Relaxed point defects in Ti3Cr2Ge3 (P63/mcm)

Each is one defect in a periodic cell, named by the atoms that it adds and removes. Nearby atoms may have rearranged, and its site needn't be the most stable one. Unless it was free, the lattice is the bulk crystal's, which may come from another functional.

One Ti vacancy (Cr24Ge36Ti35, net moment 0.1 μB), relaxed in r2SCAN:
95
Lattice="3.707 -6.4206 10.1514 -7.4139 0 10.1514 0 0 -30.4541" pbc="T T T"
Ti -1.826 0 -26.656
Ti 0.887 -1.553 -26.649
Ti -0.899 -1.554 -24.115
Ge -2.941 0 -24.092
Ge 2.236 -3.878 -21.565
Ge -1.463 -2.53 -21.569
Ti -1.838 0 -21.553
Ge -4.51 0 -21.516
Cr -0.006 -4.272 -20.306
Cr -3.697 -2.138 -20.299
Ti 2.765 -4.882 -19.034
Ti -0.895 -1.541 -19.034
Ge -2.954 0 -19.032
Cr -0.005 -4.27 -17.763
Cr -3.698 -2.138 -17.768
Ge -4.509 0 -16.552
Ge 2.234 -3.88 -16.503
Ge -1.463 -2.53 -16.5
Ti -1.838 0 -16.511
Cr -0.005 -4.282 -15.224
Cr -3.702 -2.131 -15.226
Ti 2.808 -4.867 -13.964
Ge -5.941 -2.538 -13.966
Ge 1.468 -2.545 -13.959
Ti -0.901 -1.562 -13.956
Ge -2.936 0 -13.967
Ge -2.239 -3.88 -13.95
Ti -5.6 0 -13.939
Cr 0.001 -4.288 -12.688
Cr -3.702 -2.142 -12.683
Ti -2.82 -4.867 -11.42
Ge 2.244 -3.891 -11.418
Ge -1.462 -2.553 -11.42
Ti -6.502 -1.553 -11.421
Ti 0.901 -1.573 -11.419
Ge -4.454 0 -11.411
Ti -1.773 0 -11.414
Cr 0.01 -4.282 -10.148
Cr -3.674 -2.165 -10.123
Ti 2.812 -4.88 -8.883
Ge -2.21 -4.205 -8.883
Ge -5.941 -2.54 -8.883
Ge 1.465 -2.549 -8.882
Ti -0.935 -1.659 -8.882
Ti -5.577 0 -8.882
Ge -2.89 0 -8.884
Cr 0.009 -4.283 -7.617
Cr -3.674 -2.163 -7.641
Ti -1.771 0 -6.357
Ti -2.82 -4.867 -6.346
Ge 2.244 -3.89 -6.349
Ge -1.46 -2.554 -6.342
Ti -6.503 -1.554 -6.345
Ti 0.904 -1.574 -6.343
Ge -4.455 0 -6.348
Cr 0.005 -4.29 -5.075
Cr -3.704 -2.147 -5.083
Ge -2.234 -3.883 -3.815
Ti -0.901 -1.563 -3.803
Ti -5.605 0 -3.81
Ge -2.934 0 -3.816
Cr 0.005 -4.278 -2.532
Cr -3.709 -2.142 -2.542
Ti -2.795 -4.868 -1.269
Ge -1.471 -2.543 -1.262
Ti 0.887 -1.554 -1.269
Ge -4.492 0 -1.261
Ti -1.824 0 -1.258
Cr 0.033 -4.256 0.028
Cr -3.713 -2.149 -0.004
Ge -2.235 -3.88 1.268
Ti -0.941 -1.538 1.269
Ti -5.667 0 1.268
Ge -2.986 0 1.269
Cr 0.033 -4.257 2.511
Cr -3.712 -2.15 2.54
Ti -2.796 -4.867 3.806
Ge -1.473 -2.541 3.8
Ge -4.49 0 3.794
Cr 0.003 -4.273 5.068
Cr -3.712 -2.139 5.079
Ti -4.608 -4.859 6.347
Ge -2.239 -3.876 6.344
Ti -5.611 0 6.327
Ge -5.945 -2.541 6.353
Cr -0.002 -4.279 7.61
Cr -3.706 -2.133 7.615
Ti -2.806 -4.847 8.883
Ge -5.168 -3.867 8.883
Ti -4.642 -4.762 11.42
Ge -2.242 -3.871 11.421
Ge -5.917 -2.215 11.42
Ti -2.803 -4.847 13.96
Ge -5.167 -3.867 13.961
Ti -4.608 -4.858 16.5

One Cr vacancy (Cr23Ge36Ti36, net moment 2.5 μB), relaxed in r2SCAN:
95
Lattice="3.707 -6.4206 10.1514 -7.4139 0 10.1514 0 0 -30.4541" pbc="T T T"
Ti -0.901 -1.566 -24.108
Ge -1.463 -2.548 -21.565
Ti 0.888 -1.547 -21.586
Ti -1.802 -0.005 -21.569
Cr 0.02 -4.269 -20.303
Ti 2.811 -4.879 -19.019
Ti -0.886 -1.574 -19.024
Ge -2.929 -0.002 -19.035
Cr 0.005 -4.261 -17.771
Cr -3.707 -2.14 -17.756
Ti 1.9 -6.418 -16.498
Ge -1.469 -2.545 -16.487
Ti -6.508 -1.56 -16.492
Ti 0.895 -1.567 -16.507
Ti -1.804 -0.004 -16.492
Cr 0 -4.285 -15.227
Cr -3.707 -2.14 -15.209
Ge 0.774 -6.417 -13.952
Ge 1.469 -2.545 -13.967
Ge -2.246 -3.872 -13.949
Ge -5.937 -2.539 -13.949
Ti -0.895 -1.567 -13.947
Ge -2.937 -0.009 -13.949
Cr -0.005 -4.261 -12.683
Cr -3.707 -2.14 -12.625
Ge -0.769 -6.413 -11.413
Ti -2.811 -4.879 -11.435
Ge -5.136 -3.829 -11.375
Ge -1.53 -2.533 -11.375
Ti 0.886 -1.574 -11.43
Ge -4.455 -0.058 -11.375
Cr -0.02 -4.269 -10.151
Ti -1.901 -6.401 -8.873
Ge -2.278 -3.829 -8.928
Ge -5.884 -2.533 -8.928
Ge 1.463 -2.548 -8.889
Ti -0.888 -1.547 -8.868
Ge -2.959 -0.058 -8.928
Cr -3.707 -2.14 -7.678
Cr -0.019 -4.286 -7.62
Ti -2.798 -4.862 -6.355
Ge -5.168 -3.872 -6.354
Ge 2.237 -3.883 -6.35
Ge -1.476 -2.539 -6.354
Ge -4.476 -0.009 -6.354
Ge -0.768 -6.42 -6.335
Ti 0.901 -1.566 -6.347
Cr 0.004 -4.278 -5.076
Cr -3.707 -2.14 -5.094
Ti -1.902 -6.413 -3.796
Ti -4.605 -4.856 -3.811
Ti 2.801 -4.857 -3.805
Ge -2.237 -3.876 -3.816
Ge 1.463 -2.542 -3.801
Ti -0.906 -1.56 -3.811
Ti -5.61 -0.004 -3.811
Cr -0.014 -4.294 -2.532
Cr -3.707 -2.14 -2.547
Ti 1.924 -6.416 -1.284
Ti -2.787 -4.866 -1.279
Ge -5.17 -3.883 -1.267
Ge 2.231 -3.88 -1.262
Ge -1.466 -2.536 -1.267
Ge -4.485 -0.002 -1.267
Cr 0 -4.303 0
Cr -3.707 -2.14 0
Ti -1.924 -6.416 1.284
Ti -4.603 -4.858 1.266
Ti 2.787 -4.866 1.279
Ge -2.231 -3.88 1.262
Ti -0.905 -1.558 1.266
Ti -5.612 -0.005 1.266
Cr 0.014 -4.294 2.532
Cr -3.707 -2.14 2.537
Ti 1.902 -6.413 3.796
Ti -2.801 -4.857 3.805
Ge 2.237 -3.876 3.816
Ge -1.463 -2.542 3.801
Cr -0.004 -4.278 5.076
Cr -3.707 -2.14 5.076
Ge 0.768 -6.42 6.335
Ti 2.798 -4.862 6.355
Ge -2.237 -3.883 6.35
Cr 0.019 -4.286 7.62
Cr -3.707 -2.14 7.615
Ti 1.901 -6.401 8.873
Ti -2.81 -4.858 8.886
Ti -6.509 -1.558 8.886
Cr -3.707 -2.14 10.151
Ge 0.769 -6.413 11.413
Ge -2.244 -3.883 11.419
Ge -5.948 -2.536 11.419
Ge -0.774 -6.417 13.952
Ti -2.809 -4.856 13.962
Ti -1.9 -6.418 16.498

One Ge vacancy (Cr24Ge35Ti36, net moment 0.1 μB), relaxed in r2SCAN:
95
Lattice="3.707 -6.4206 10.1514 -7.4139 0 10.1514 0 0 -30.4541" pbc="T T T"
Ti -1.817 0 -26.639
Ti -0.897 -1.56 -24.103
Ge -2.927 0 -24.082
Ge 2.241 -3.882 -21.57
Ge -1.474 -2.528 -21.554
Ge -4.432 0 -21.514
Ti -1.809 0 -21.507
Ti 2.803 -4.871 -19.033
Ge 1.423 -2.53 -19.037
Ti -0.987 -1.47 -19.03
Ti -5.302 0 -19.033
Cr -0.008 -4.282 -17.762
Cr -3.696 -2.154 -17.769
Ge -4.429 0 -16.552
Ge 2.241 -3.884 -16.495
Ge -1.474 -2.532 -16.508
Ti 0.902 -1.562 -16.493
Ti -6.507 -1.537 -16.507
Ti -1.806 0 -16.547
Cr 0 -4.281 -15.224
Cr -3.705 -2.151 -15.226
Ge -2.243 -3.883 -13.95
Ge -5.945 -2.542 -13.969
Ge 1.467 -2.542 -13.956
Ti -0.903 -1.564 -13.964
Ti -5.591 0 -13.997
Ge -2.931 0 -13.981
Cr 0.001 -4.274 -12.69
Cr -3.71 -2.138 -12.69
Ti -2.802 -4.884 -11.408
Ge 2.233 -3.893 -11.403
Ge -1.472 -2.542 -11.427
Ti -6.512 -1.561 -11.432
Ti 0.901 -1.563 -11.42
Ge -4.479 0 -11.43
Ti -1.811 0 -11.427
Cr 0.009 -4.266 -10.146
Cr -3.713 -2.152 -10.144
Ti 2.72 -4.95 -8.879
Ge -2.23 -3.924 -8.882
Ge 1.462 -2.543 -8.88
Ti -0.912 -1.568 -8.886
Ti -5.615 0 -8.89
Ge -2.943 0 -8.887
Cr 0.011 -4.266 -7.618
Cr -3.714 -2.154 -7.627
Ti -2.8 -4.883 -6.356
Ge 2.233 -3.889 -6.357
Ge -4.48 0 -6.355
Ge -1.472 -2.542 -6.343
Ti 0.899 -1.561 -6.339
Ti -1.813 0 -6.347
Cr 0.002 -4.27 -5.075
Cr -3.712 -2.14 -5.079
Ti -4.604 -4.861 -3.8
Ti 2.804 -4.857 -3.812
Ge -2.238 -3.879 -3.818
Ge 1.464 -2.537 -3.799
Ti -0.905 -1.554 -3.808
Ti -5.615 0 -3.812
Ge -2.944 0 -3.809
Cr -0.003 -4.282 -2.539
Cr -3.708 -2.147 -2.537
Ti -2.805 -4.86 -1.28
Ge 2.235 -3.879 -1.276
Ge -1.466 -2.538 -1.267
Ge -4.485 0 -1.267
Ti -1.816 0 -1.272
Cr -0.006 -4.268 0.008
Cr -3.715 -2.14 -0.001
Ti 2.795 -4.853 1.266
Ge -2.284 -3.89 1.266
Ti -0.904 -1.549 1.27
Ti -5.626 0 1.275
Ge -2.946 0 1.271
Cr -0.007 -4.267 2.525
Cr -3.715 -2.139 2.541
Ti -2.805 -4.859 3.81
Ge 2.235 -3.879 3.808
Ge -1.466 -2.536 3.808
Ge -4.485 0 3.821
Cr -0.005 -4.281 5.072
Cr -3.707 -2.14 5.079
Ti 2.802 -4.866 6.343
Ge -2.24 -3.878 6.347
Ti -5.587 0 6.387
Cr -0.001 -4.274 7.614
Cr -3.706 -2.147 7.613
Ti -2.806 -4.858 8.883
Ti -6.509 -1.537 8.895
Cr -0.009 -4.281 10.15
Cr -3.698 -2.155 10.157
Ge -2.245 -3.878 11.422
Ge -5.937 -2.497 11.421
Ti -2.808 -4.86 13.964
